Relaxed structures from a DFT study of these cases:
- a 2-atom Ag cluster on TiN(111), with a full layer of NH in the places of the next N
- a single Ag adatom on TiN(111), with a full layer of NH in the places of the next N
- a 3-atom Ag cluster on TiN(111), with a full layer of NH in the places of the next N
- a 4-atom Ag cluster on TiN(111), with a full layer of NH in the places of the next N
- a 5-atom Ag cluster on TiN(111), with a full layer of NH in the places of the next N
- a 6-atom Ag cluster on TiN(111), with a full layer of NH in the places of the next N

They can include metastable forms and reference structures, such as a clean host or a free molecule. Learned potentials proposed many of the starting structures, and made any amorphous part.

A slab (AgH12N48O12Ti48), relaxed in r2SCAN+rVV10 with the first 48 atoms held:
121
Lattice="10.3475 0 0 -5.1737 8.9612 0 0 0 28.9" pbc="T T F"
O 1.725 0 2
O 6.898 0 2
O -0.862 1.494 2
O 4.311 1.494 2
O 1.725 2.987 2
O 6.898 2.987 2
O -0.862 4.481 2
O 4.311 4.481 2
O -3.449 5.974 2
O 1.725 5.974 2
O -0.862 7.468 2
O 4.311 7.468 2
Ti 3.449 0 2.95
Ti 8.623 0 2.95
Ti 0.862 1.494 2.95
Ti 6.036 1.494 2.95
Ti -1.725 2.987 2.95
Ti 3.449 2.987 2.95
Ti 0.862 4.481 2.95
Ti 6.036 4.481 2.95
Ti -1.725 5.974 2.95
Ti 3.449 5.974 2.95
Ti -4.312 7.468 2.95
Ti 0.862 7.468 2.95
N 0 0 4.17
N 5.174 0 4.17
N 2.587 1.494 4.17
N 7.761 1.494 4.17
N 0 2.987 4.17
N 5.174 2.987 4.17
N -2.587 4.481 4.17
N 2.587 4.481 4.17
N 0 5.974 4.17
N 5.174 5.974 4.17
N -2.587 7.468 4.17
N 2.587 7.468 4.17
Ti 1.725 0 5.389
Ti 6.898 0 5.389
Ti -0.862 1.494 5.389
Ti 4.311 1.494 5.389
Ti 1.725 2.987 5.389
Ti 6.898 2.987 5.389
Ti -0.862 4.481 5.389
Ti 4.311 4.481 5.389
Ti -3.449 5.974 5.389
Ti 1.725 5.974 5.389
Ti -0.862 7.468 5.389
Ti 4.311 7.468 5.389
N 3.45 0 6.608
N 8.623 0 6.608
N 0.862 1.494 6.608
N 6.037 1.491 6.605
N -1.725 2.987 6.608
N 3.449 2.987 6.602
N 0.859 4.481 6.605
N 6.036 4.481 6.602
N -1.725 5.975 6.608
N 3.449 5.974 6.602
N -4.31 7.47 6.605
N 0.862 7.467 6.608
Ti 0.004 0.002 7.827
Ti 2.59 1.5 7.817
Ti 7.761 1.489 7.827
Ti -0.005 2.989 7.827
Ti 5.175 2.985 7.809
Ti 2.584 4.481 7.811
Ti 7.754 4.481 7.817
Ti -0.005 5.973 7.827
Ti 5.175 5.976 7.809
Ti -2.587 7.472 7.827
Ti 2.59 7.461 7.817
Ti 0.004 8.959 7.827
N 4.313 1.491 9.042
N 1.722 2.987 9.042
N 6.9 2.985 9.041
N 4.311 4.481 9.023
N -3.447 5.977 9.041
N 1.722 5.975 9.042
N 4.313 7.47 9.042
N 6.896 0.004 9.051
N -0.862 1.494 9.052
N -0.858 4.481 9.052
N -0.862 7.468 9.052
N -3.452 8.957 9.052
Ti 8.614 0.007 10.287
Ti 0.863 1.485 10.288
Ti 6.022 1.518 10.304
Ti -1.716 2.994 10.287
Ti 3.452 2.989 10.263
Ti 0.89 4.481 10.303
Ti 6.033 4.481 10.259
Ti -1.716 5.968 10.288
Ti 3.452 5.973 10.263
Ti 6.022 7.445 10.304
Ti 0.863 7.477 10.287
Ti -1.733 8.956 10.287
N 5.171 0.003 11.349
N 2.587 1.495 11.342
N 7.759 1.498 11.349
N 0.004 2.986 11.349
N 5.167 3 11.339
N 2.602 4.481 11.34
N 7.759 4.481 11.342
N 0.005 5.975 11.349
N 5.167 5.961 11.339
N -2.588 7.463 11.349
N 2.588 7.467 11.342
N 5.171 8.958 11.349
H 5.169 0.03 12.364
H 7.738 1.516 12.364
H 2.63 1.566 12.355
H 0.026 2.999 12.364
H 5.088 3.145 12.367
H 2.765 4.481 12.366
H 7.671 4.481 12.355
H 5.088 5.817 12.367
H 0.026 5.966 12.364
H -2.61 7.448 12.364
H 2.631 7.396 12.355
H 5.169 8.934 12.364
Ag 4.335 4.481 14.141

A slab (AgH12N48O12Ti48), relaxed in r2SCAN+rVV10 with the first 48 atoms held:
121
Lattice="10.3475 0 0 -5.1737 8.9612 0 0 0 28.9" pbc="T T F"
O 1.725 0 2
O 6.898 0 2
O -0.862 1.494 2
O 4.311 1.494 2
O 1.725 2.987 2
O 6.898 2.987 2
O -0.862 4.481 2
O 4.311 4.481 2
O -3.449 5.974 2
O 1.725 5.974 2
O -0.862 7.468 2
O 4.311 7.468 2
Ti 3.449 0 2.95
Ti 8.623 0 2.95
Ti 0.862 1.494 2.95
Ti 6.036 1.494 2.95
Ti -1.725 2.987 2.95
Ti 3.449 2.987 2.95
Ti 0.862 4.481 2.95
Ti 6.036 4.481 2.95
Ti -1.725 5.974 2.95
Ti 3.449 5.974 2.95
Ti -4.312 7.468 2.95
Ti 0.862 7.468 2.95
N 0 0 4.17
N 5.174 0 4.17
N 2.587 1.494 4.17
N 7.761 1.494 4.17
N 0 2.987 4.17
N 5.174 2.987 4.17
N -2.587 4.481 4.17
N 2.587 4.481 4.17
N 0 5.974 4.17
N 5.174 5.974 4.17
N -2.587 7.468 4.17
N 2.587 7.468 4.17
Ti 1.725 0 5.389
Ti 6.898 0 5.389
Ti -0.862 1.494 5.389
Ti 4.311 1.494 5.389
Ti 1.725 2.987 5.389
Ti 6.898 2.987 5.389
Ti -0.862 4.481 5.389
Ti 4.311 4.481 5.389
Ti -3.449 5.974 5.389
Ti 1.725 5.974 5.389
Ti -0.862 7.468 5.389
Ti 4.311 7.468 5.389
N 8.623 0.001 6.606
N 0.862 1.494 6.601
N 6.035 1.493 6.606
N 3.449 2.987 6.601
N 8.62 2.987 6.604
N 0.862 4.481 6.601
N 6.036 4.481 6.606
N -1.724 5.974 6.606
N 3.451 5.977 6.604
N -4.311 7.468 6.606
N 0.863 7.467 6.606
N -1.723 8.959 6.604
Ti 0.003 0.005 7.817
Ti 2.588 1.491 7.809
Ti 7.757 1.495 7.824
Ti -0.003 2.987 7.809
Ti 5.168 2.987 7.816
Ti 2.588 4.483 7.809
Ti 7.757 4.479 7.825
Ti 0.003 5.969 7.817
Ti 5.174 5.978 7.824
Ti -2.584 7.465 7.824
Ti 2.59 7.471 7.825
Ti 0 8.957 7.824
N 4.314 1.492 9.04
N 9.482 1.493 9.04
N 1.725 2.987 9.024
N 6.903 2.987 9.049
N -0.865 4.482 9.04
N 4.314 4.483 9.04
N 1.725 5.977 9.04
N -0.865 7.472 9.049
N 4.309 7.464 9.049
N -3.448 8.959 9.04
N 6.898 0 9.05
N -3.449 5.974 9.05
Ti 3.438 0.021 10.299
Ti 0.865 1.497 10.264
Ti 6.043 1.498 10.285
Ti -1.701 2.987 10.298
Ti 3.445 2.988 10.263
Ti 0.865 4.478 10.264
Ti 6.042 4.476 10.287
Ti -1.723 5.982 10.286
Ti 3.438 5.955 10.298
Ti 0.856 7.472 10.285
Ti 6.029 7.464 10.285
Ti 3.45 8.954 10.286
N 0.001 0.002 11.341
N 5.173 0.004 11.348
N 2.58 1.506 11.337
N 7.765 1.493 11.348
N 0.014 2.987 11.338
N 5.172 2.988 11.341
N -2.583 4.482 11.348
N 2.58 4.469 11.337
N 0.001 5.973 11.341
N 5.173 5.971 11.348
N -2.589 7.471 11.348
N 2.584 7.465 11.348
H 5.152 0.018 12.363
H 0.041 0.069 12.354
H 7.785 1.504 12.362
H 2.504 1.641 12.365
H 0.168 2.987 12.365
H 5.091 2.986 12.354
H 2.505 4.335 12.365
H -2.562 4.47 12.362
H 0.041 5.906 12.354
H 5.152 5.957 12.363
H 2.582 7.44 12.362
H -2.592 7.495 12.362
Ag 1.736 2.985 14.144

A slab (AgH12N48O12Ti48), relaxed in RPBE with the first 48 atoms held:
121
Lattice="10.3475 0 0 -5.1737 8.9612 0 0 0 28.9" pbc="T T F"
O 1.725 0 2
O 6.898 0 2
O -0.862 1.494 2
O 4.311 1.494 2
O 1.725 2.987 2
O 6.898 2.987 2
O -0.862 4.481 2
O 4.311 4.481 2
O -3.449 5.974 2
O 1.725 5.974 2
O -0.862 7.468 2
O 4.311 7.468 2
Ti 3.449 0 2.95
Ti 8.623 0 2.95
Ti 0.862 1.494 2.95
Ti 6.036 1.494 2.95
Ti -1.725 2.987 2.95
Ti 3.449 2.987 2.95
Ti 0.862 4.481 2.95
Ti 6.036 4.481 2.95
Ti -1.725 5.974 2.95
Ti 3.449 5.974 2.95
Ti -4.312 7.468 2.95
Ti 0.862 7.468 2.95
N 0 0 4.17
N 5.174 0 4.17
N 2.587 1.494 4.17
N 7.761 1.494 4.17
N 0 2.987 4.17
N 5.174 2.987 4.17
N -2.587 4.481 4.17
N 2.587 4.481 4.17
N 0 5.974 4.17
N 5.174 5.974 4.17
N -2.587 7.468 4.17
N 2.587 7.468 4.17
Ti 1.725 0 5.389
Ti 6.898 0 5.389
Ti -0.862 1.494 5.389
Ti 4.311 1.494 5.389
Ti 1.725 2.987 5.389
Ti 6.898 2.987 5.389
Ti -0.862 4.481 5.389
Ti 4.311 4.481 5.389
Ti -3.449 5.974 5.389
Ti 1.725 5.974 5.389
Ti -0.862 7.468 5.389
Ti 4.311 7.468 5.389
N 3.449 0 6.642
N 8.623 0 6.641
N 0.862 1.494 6.641
N 6.037 1.492 6.639
N -1.725 2.987 6.641
N 3.449 2.987 6.636
N 0.86 4.481 6.639
N 6.036 4.481 6.635
N -1.725 5.974 6.641
N 3.449 5.975 6.636
N -4.31 7.47 6.639
N 0.862 7.468 6.642
Ti 0.004 0.002 7.885
Ti 2.591 1.501 7.876
Ti 7.761 1.49 7.885
Ti -0.004 2.989 7.885
Ti 5.175 2.986 7.871
Ti 2.585 4.481 7.871
Ti 7.752 4.481 7.875
Ti -0.004 5.972 7.885
Ti 5.175 5.976 7.871
Ti -2.587 7.472 7.885
Ti 2.591 7.46 7.876
Ti 0.004 8.96 7.885
N 6.896 0.004 9.126
N -0.862 1.494 9.126
N 4.312 1.492 9.118
N 1.722 2.987 9.118
N 6.9 2.986 9.118
N -0.857 4.481 9.126
N 4.311 4.481 9.101
N -3.448 5.976 9.118
N 1.723 5.974 9.118
N -0.862 7.468 9.126
N 4.312 7.47 9.118
N -3.452 8.957 9.126
Ti 8.614 0.005 10.381
Ti 0.863 1.484 10.381
Ti 6.022 1.517 10.4
Ti -1.716 2.993 10.381
Ti 3.45 2.989 10.357
Ti 0.89 4.481 10.4
Ti 6.034 4.481 10.356
Ti -1.716 5.968 10.381
Ti 3.451 5.973 10.357
Ti 6.022 7.444 10.4
Ti 0.863 7.478 10.381
Ti -1.734 8.956 10.381
N 5.17 0.003 11.471
N 2.586 1.492 11.464
N 7.76 1.498 11.472
N 0.004 2.986 11.471
N 5.168 2.998 11.468
N -2.585 4.481 11.464
N 2.599 4.481 11.468
N 0.004 5.976 11.471
N 5.168 5.964 11.468
N -2.588 7.463 11.471
N 2.586 7.47 11.464
N 5.17 8.959 11.471
H 5.168 0.022 12.492
H 7.743 1.51 12.492
H 2.622 1.553 12.483
H 0.021 2.994 12.492
H 5.094 3.131 12.494
H 2.751 4.481 12.494
H 7.69 4.481 12.483
H 5.093 5.831 12.494
H 0.021 5.967 12.492
H 2.622 7.409 12.483
H -2.604 7.451 12.492
H 5.168 8.938 12.492
Ag 4.329 4.488 14.651

A slab (AgH12N48O12Ti48), relaxed in PBEsol with the first 48 atoms held:
121
Lattice="10.3475 0 0 -5.1737 8.9612 0 0 0 28.9" pbc="T T F"
O 1.725 0 2
O 6.898 0 2
O -0.862 1.494 2
O 4.311 1.494 2
O 1.725 2.987 2
O 6.898 2.987 2
O -0.862 4.481 2
O 4.311 4.481 2
O -3.449 5.974 2
O 1.725 5.974 2
O -0.862 7.468 2
O 4.311 7.468 2
Ti 3.449 0 2.95
Ti 8.623 0 2.95
Ti 0.862 1.494 2.95
Ti 6.036 1.494 2.95
Ti -1.725 2.987 2.95
Ti 3.449 2.987 2.95
Ti 0.862 4.481 2.95
Ti 6.036 4.481 2.95
Ti -1.725 5.974 2.95
Ti 3.449 5.974 2.95
Ti -4.312 7.468 2.95
Ti 0.862 7.468 2.95
N 0 0 4.17
N 5.174 0 4.17
N 2.587 1.494 4.17
N 7.761 1.494 4.17
N 0 2.987 4.17
N 5.174 2.987 4.17
N -2.587 4.481 4.17
N 2.587 4.481 4.17
N 0 5.974 4.17
N 5.174 5.974 4.17
N -2.587 7.468 4.17
N 2.587 7.468 4.17
Ti 1.725 0 5.389
Ti 6.898 0 5.389
Ti -0.862 1.494 5.389
Ti 4.311 1.494 5.389
Ti 1.725 2.987 5.389
Ti 6.898 2.987 5.389
Ti -0.862 4.481 5.389
Ti 4.311 4.481 5.389
Ti -3.449 5.974 5.389
Ti 1.725 5.974 5.389
Ti -0.862 7.468 5.389
Ti 4.311 7.468 5.389
N 3.45 0 6.593
N 8.623 0 6.593
N 0.862 1.494 6.593
N 6.037 1.491 6.591
N -1.725 2.987 6.593
N 3.449 2.987 6.588
N 0.859 4.481 6.591
N 6.036 4.481 6.588
N -1.725 5.975 6.593
N 3.449 5.975 6.588
N -4.31 7.471 6.591
N 0.862 7.467 6.593
Ti 0.003 0.002 7.804
Ti 2.59 1.499 7.795
Ti 7.761 1.49 7.804
Ti -0.004 2.989 7.804
Ti 5.175 2.985 7.787
Ti 2.584 4.481 7.788
Ti 7.755 4.481 7.795
Ti -0.004 5.973 7.804
Ti 5.175 5.976 7.787
Ti -2.587 7.471 7.804
Ti 2.59 7.463 7.795
Ti 0.003 8.96 7.804
N 6.895 0.006 9.018
N -0.862 1.494 9.018
N 4.313 1.491 9.009
N 1.722 2.987 9.009
N 6.9 2.985 9.008
N -0.855 4.481 9.019
N 4.311 4.481 8.988
N -3.447 5.977 9.008
N 1.722 5.975 9.009
N -0.862 7.468 9.018
N 4.313 7.471 9.008
N -3.453 8.955 9.018
Ti 8.614 0.006 10.24
Ti 0.863 1.484 10.24
Ti -1.716 2.994 10.24
Ti 3.451 2.99 10.214
Ti 6.032 4.481 10.212
Ti -1.716 5.968 10.24
Ti 3.451 5.972 10.214
Ti 0.863 7.478 10.24
Ti -1.734 8.956 10.24
Ti 6.021 1.52 10.26
Ti 0.893 4.481 10.259
Ti 6.021 7.442 10.259
N 5.17 0.003 11.304
N 2.587 1.494 11.296
N 7.76 1.499 11.305
N 0.005 2.985 11.304
N 5.165 3.002 11.297
N -2.587 4.481 11.297
N 2.605 4.481 11.298
N 0.005 5.976 11.304
N 5.165 5.959 11.297
N -2.587 7.463 11.304
N 2.587 7.468 11.296
N 5.17 8.959 11.304
H 5.167 0.03 12.327
H 7.737 1.516 12.328
H 2.634 1.573 12.317
H 0.027 2.997 12.327
H 5.068 3.177 12.333
H 2.803 4.481 12.332
H 7.664 4.481 12.317
H 5.068 5.785 12.333
H 0.028 5.965 12.328
H -2.61 7.446 12.328
H 2.634 7.389 12.317
H 5.167 8.931 12.327
Ag 4.328 4.481 14.096

A slab (Ag2H12N48O12Ti48), relaxed in r2SCAN+rVV10 with the first 48 atoms held:
122
Lattice="10.3475 0 0 -5.1737 8.9612 0 0 0 28.9" pbc="T T F"
O 1.725 0 2
O 6.898 0 2
O -0.862 1.494 2
O 4.311 1.494 2
O 1.725 2.987 2
O 6.898 2.987 2
O -0.862 4.481 2
O 4.311 4.481 2
O -3.449 5.974 2
O 1.725 5.974 2
O -0.862 7.468 2
O 4.311 7.468 2
Ti 3.449 0 2.95
Ti 8.623 0 2.95
Ti 0.862 1.494 2.95
Ti 6.036 1.494 2.95
Ti -1.725 2.987 2.95
Ti 3.449 2.987 2.95
Ti 0.862 4.481 2.95
Ti 6.036 4.481 2.95
Ti -1.725 5.974 2.95
Ti 3.449 5.974 2.95
Ti -4.312 7.468 2.95
Ti 0.862 7.468 2.95
N 0 0 4.17
N 5.174 0 4.17
N 2.587 1.494 4.17
N 7.761 1.494 4.17
N 0 2.987 4.17
N 5.174 2.987 4.17
N -2.587 4.481 4.17
N 2.587 4.481 4.17
N 0 5.974 4.17
N 5.174 5.974 4.17
N -2.587 7.468 4.17
N 2.587 7.468 4.17
Ti 1.725 0 5.389
Ti 6.898 0 5.389
Ti -0.862 1.494 5.389
Ti 4.311 1.494 5.389
Ti 1.725 2.987 5.389
Ti 6.898 2.987 5.389
Ti -0.862 4.481 5.389
Ti 4.311 4.481 5.389
Ti -3.449 5.974 5.389
Ti 1.725 5.974 5.389
Ti -0.862 7.468 5.389
Ti 4.311 7.468 5.389
N 3.449 0 6.605
N 8.622 0 6.607
N 0.862 1.494 6.605
N 6.036 1.493 6.605
N -1.725 2.987 6.607
N 3.449 2.987 6.604
N 0.862 4.48 6.606
N 6.036 4.481 6.606
N -1.724 5.973 6.607
N 3.449 5.974 6.606
N -4.311 7.468 6.607
N 0.862 7.467 6.607
Ti -0.002 0.003 7.822
Ti 2.586 1.493 7.821
Ti 7.758 1.492 7.824
Ti -0.002 2.987 7.823
Ti 5.175 2.987 7.82
Ti 2.586 4.481 7.821
Ti 7.759 4.481 7.824
Ti 0 5.971 7.825
Ti 5.174 5.974 7.823
Ti -2.584 7.468 7.822
Ti 2.588 7.467 7.824
Ti 0.001 8.96 7.823
N 4.314 1.492 9.041
N 9.484 1.492 9.047
N 1.722 2.988 9.043
N 6.9 2.987 9.046
N -0.864 4.481 9.048
N 4.313 4.483 9.041
N 1.724 5.976 9.046
N 6.898 5.973 9.047
N -0.863 7.466 9.048
N 4.31 7.467 9.047
N -3.451 8.958 9.044
N 1.725 8.96 9.047
Ti 3.448 0.002 10.277
Ti 8.621 0 10.284
Ti 0.866 1.494 10.279
Ti 6.033 1.497 10.279
Ti -1.72 2.987 10.28
Ti 3.449 2.985 10.264
Ti 0.866 4.478 10.281
Ti 6.034 4.475 10.283
Ti -1.725 5.973 10.285
Ti 3.445 5.971 10.281
Ti 0.858 7.472 10.284
Ti 6.034 7.465 10.28
N 2.586 1.489 11.327
N 7.761 1.494 11.348
N 5.172 2.986 11.344
N -2.587 4.479 11.35
N 2.588 4.48 11.341
N 0 5.974 11.349
N 5.172 5.972 11.347
N -2.588 7.467 11.346
N 2.587 7.467 11.349
N 5.173 8.96 11.346
N 5.172 0.005 11.351
N 0.006 2.988 11.353
H 0.012 -0.001 12.361
H 5.153 0.025 12.369
H 2.61 1.52 12.351
H 7.749 1.5 12.364
H -0.003 2.974 12.375
H 5.123 2.999 12.369
H 2.639 4.449 12.363
H 7.745 4.473 12.365
H 0.013 5.963 12.365
H 5.163 5.962 12.362
H -2.589 7.492 12.361
H 2.581 7.457 12.364
Ag 1.858 3.096 14.2
Ag 4.169 1.98 14.327

A slab (Ag2H12N48O12Ti48), relaxed in r2SCAN+rVV10 with the first 48 atoms held:
122
Lattice="10.3475 0 0 -5.1737 8.9612 0 0 0 28.9" pbc="T T F"
O 1.725 0 2
O 6.898 0 2
O -0.862 1.494 2
O 4.311 1.494 2
O 1.725 2.987 2
O 6.898 2.987 2
O -0.862 4.481 2
O 4.311 4.481 2
O -3.449 5.974 2
O 1.725 5.974 2
O -0.862 7.468 2
O 4.311 7.468 2
Ti 3.449 0 2.95
Ti 8.623 0 2.95
Ti 0.862 1.494 2.95
Ti 6.036 1.494 2.95
Ti -1.725 2.987 2.95
Ti 3.449 2.987 2.95
Ti 0.862 4.481 2.95
Ti 6.036 4.481 2.95
Ti -1.725 5.974 2.95
Ti 3.449 5.974 2.95
Ti -4.312 7.468 2.95
Ti 0.862 7.468 2.95
N 0 0 4.17
N 5.174 0 4.17
N 2.587 1.494 4.17
N 7.761 1.494 4.17
N 0 2.987 4.17
N 5.174 2.987 4.17
N -2.587 4.481 4.17
N 2.587 4.481 4.17
N 0 5.974 4.17
N 5.174 5.974 4.17
N -2.587 7.468 4.17
N 2.587 7.468 4.17
Ti 1.725 0 5.389
Ti 6.898 0 5.389
Ti -0.862 1.494 5.389
Ti 4.311 1.494 5.389
Ti 1.725 2.987 5.389
Ti 6.898 2.987 5.389
Ti -0.862 4.481 5.389
Ti 4.311 4.481 5.389
Ti -3.449 5.974 5.389
Ti 1.725 5.974 5.389
Ti -0.862 7.468 5.389
Ti 4.311 7.468 5.389
N 3.448 0.002 6.606
N 8.624 -0.001 6.605
N 0.862 1.494 6.607
N 6.037 1.493 6.603
N -1.723 2.986 6.605
N 3.45 2.986 6.605
N 0.862 4.479 6.605
N 6.037 4.481 6.603
N -1.725 5.976 6.602
N 3.449 5.973 6.603
N -4.313 7.47 6.605
N 0.862 7.467 6.603
Ti 0 0.006 7.829
Ti 5.176 0.001 7.814
Ti 2.581 1.496 7.828
Ti 7.762 1.492 7.825
Ti 0.002 2.983 7.829
Ti 5.18 2.985 7.818
Ti -2.586 4.486 7.816
Ti 2.587 4.479 7.825
Ti -0.005 5.976 7.816
Ti 5.172 5.973 7.814
Ti -2.586 7.466 7.819
Ti 2.585 7.461 7.818
N 4.316 1.493 9.039
N 6.896 2.987 9.041
N -0.865 4.485 9.038
N 4.314 4.481 9.043
N -3.447 5.974 9.042
N 1.726 5.976 9.041
N -0.863 7.466 9.042
N 4.31 7.464 9.039
N 1.723 8.96 9.043
N 1.717 0.013 9.054
N -0.855 1.493 9.056
N 1.722 2.981 9.056
Ti 8.607 2.977 10.247
Ti 0.88 4.49 10.247
Ti 8.62 0.004 10.269
Ti 0.857 1.504 10.333
Ti 6.03 1.489 10.288
Ti 3.449 2.992 10.27
Ti 6.038 4.478 10.27
Ti -1.72 5.967 10.291
Ti 3.458 5.978 10.287
Ti -4.304 7.466 10.261
Ti 0.866 7.466 10.27
Ti -1.725 8.955 10.261
N 7.753 1.491 11.339
N 5.174 2.986 11.345
N -2.581 4.475 11.347
N 2.593 4.486 11.339
N 0.002 5.967 11.347
N 5.178 5.975 11.343
N -2.585 7.465 11.339
N 2.589 7.467 11.345
N -0.003 8.958 11.344
N 2.613 1.49 11.351
N -0.013 3.011 11.395
N 5.165 8.937 11.351
H -0.299 3.514 12.239
H 2.8 1.432 12.354
H 7.799 1.499 12.354
H 5.165 2.991 12.36
H 2.563 4.451 12.354
H 7.722 4.476 12.362
H 0.024 6.007 12.362
H 5.191 5.976 12.358
H -2.612 7.51 12.354
H 2.588 7.477 12.36
H 5.12 8.743 12.353
H -0.011 8.947 12.359
Ag 0.683 1.799 13.311
Ag 1.263 0.827 15.582

A slab (Ag2H12N48O12Ti48), relaxed in r2SCAN+rVV10 with the first 48 atoms held:
122
Lattice="10.3475 0 0 -5.1737 8.9612 0 0 0 28.9" pbc="T T F"
O 1.725 0 2
O 6.898 0 2
O -0.862 1.494 2
O 4.311 1.494 2
O 1.725 2.987 2
O 6.898 2.987 2
O -0.862 4.481 2
O 4.311 4.481 2
O -3.449 5.974 2
O 1.725 5.974 2
O -0.862 7.468 2
O 4.311 7.468 2
Ti 3.449 0 2.95
Ti 8.623 0 2.95
Ti 0.862 1.494 2.95
Ti 6.036 1.494 2.95
Ti -1.725 2.987 2.95
Ti 3.449 2.987 2.95
Ti 0.862 4.481 2.95
Ti 6.036 4.481 2.95
Ti -1.725 5.974 2.95
Ti 3.449 5.974 2.95
Ti -4.312 7.468 2.95
Ti 0.862 7.468 2.95
N 0 0 4.17
N 5.174 0 4.17
N 2.587 1.494 4.17
N 7.761 1.494 4.17
N 0 2.987 4.17
N 5.174 2.987 4.17
N -2.587 4.481 4.17
N 2.587 4.481 4.17
N 0 5.974 4.17
N 5.174 5.974 4.17
N -2.587 7.468 4.17
N 2.587 7.468 4.17
Ti 1.725 0 5.389
Ti 6.898 0 5.389
Ti -0.862 1.494 5.389
Ti 4.311 1.494 5.389
Ti 1.725 2.987 5.389
Ti 6.898 2.987 5.389
Ti -0.862 4.481 5.389
Ti 4.311 4.481 5.389
Ti -3.449 5.974 5.389
Ti 1.725 5.974 5.389
Ti -0.862 7.468 5.389
Ti 4.311 7.468 5.389
N 3.449 0 6.603
N 8.622 0 6.606
N 0.861 1.493 6.604
N 6.035 1.495 6.604
N -1.725 2.988 6.603
N 3.448 2.987 6.606
N 0.865 4.481 6.607
N 6.034 4.482 6.606
N -1.723 5.974 6.603
N 3.45 5.974 6.608
N 0.865 7.467 6.606
N 6.034 7.467 6.606
Ti 5.173 0.003 7.815
Ti 10.346 0 7.827
Ti 2.582 1.489 7.82
Ti 7.755 1.499 7.82
Ti 0 2.985 7.816
Ti 5.173 2.988 7.826
Ti -2.582 4.484 7.817
Ti 2.591 4.484 7.831
Ti -0.003 5.974 7.82
Ti 5.169 5.975 7.832
Ti -2.582 7.465 7.817
Ti 2.591 7.465 7.831
N 1.725 0.003 9.042
N 6.895 0.004 9.04
N -0.863 1.496 9.044
N 4.311 1.492 9.044
N 1.722 2.984 9.041
N 6.899 2.985 9.042
N -0.864 4.482 9.043
N -3.444 5.974 9.039
N -0.864 7.467 9.043
N 4.307 4.487 9.057
N 1.739 5.974 9.055
N 4.307 7.462 9.058
Ti 6.035 4.46 10.248
Ti -4.312 7.489 10.249
Ti 3.446 0 10.271
Ti 8.629 0.003 10.271
Ti 0.862 1.504 10.29
Ti 6.035 1.484 10.289
Ti 3.455 2.985 10.271
Ti 8.619 2.987 10.271
Ti 0.856 4.487 10.264
Ti -1.736 5.974 10.291
Ti 3.463 5.975 10.34
Ti 0.856 7.463 10.263
N 0.001 0.008 11.341
N 2.586 1.495 11.346
N 7.759 1.493 11.346
N -0.001 2.993 11.345
N 5.175 2.98 11.341
N 7.752 4.483 11.349
N -0.004 5.974 11.341
N -2.595 7.466 11.349
N -0.001 8.956 11.345
N 2.572 4.462 11.354
N 5.199 5.975 11.396
N 2.572 7.488 11.354
H 5.771 5.969 12.243
H 2.596 1.497 12.361
H 7.769 1.49 12.361
H -0.01 3.003 12.36
H 5.161 3.022 12.356
H 2.428 4.319 12.355
H 7.776 4.444 12.363
H 0.045 5.975 12.356
H -2.572 7.504 12.363
H 2.423 7.632 12.354
H -0.01 8.945 12.36
H 5.16 8.926 12.356
Ag 3.794 5.981 13.319
Ag 2.752 5.985 15.63
